Relaxed structures: AuIn2 with Cu on 3 of 7 Au sites

The cell and atoms relaxed within their starting symmetry. The learned potential PET-MAD chose the sites of any additives.

The crystal (Au4Cu3In14), relaxed in r2SCAN:
{"group": "P-1", "cell": {"a": 7.897, "b": 7.905, "c": 7.912, "alpha": 99.54, "beta": 99.72, "gamma": 99.53}, "sites": [["Au", "2i", 0.2134, 0.8561, 0.9277], ["Au", "2i", 0.3575, 0.4297, 0.2162], ["Cu", "1f", 0.5, 0, 0.5], ["Cu", "2i", 0.0691, 0.2829, 0.639], ["In", "2i", 0.0348, 0.3984, 0.3314], ["In", "2i", 0.106, 0.1815, 0.9533], ["In", "2i", 0.1766, 0.9668, 0.599], ["In", "2i", 0.2484, 0.7554, 0.2618], ["In", "2i", 0.3131, 0.5276, 0.8845], ["In", "2i", 0.3859, 0.3099, 0.5379], ["In", "2i", 0.466, 0.1027, 0.1889]]}
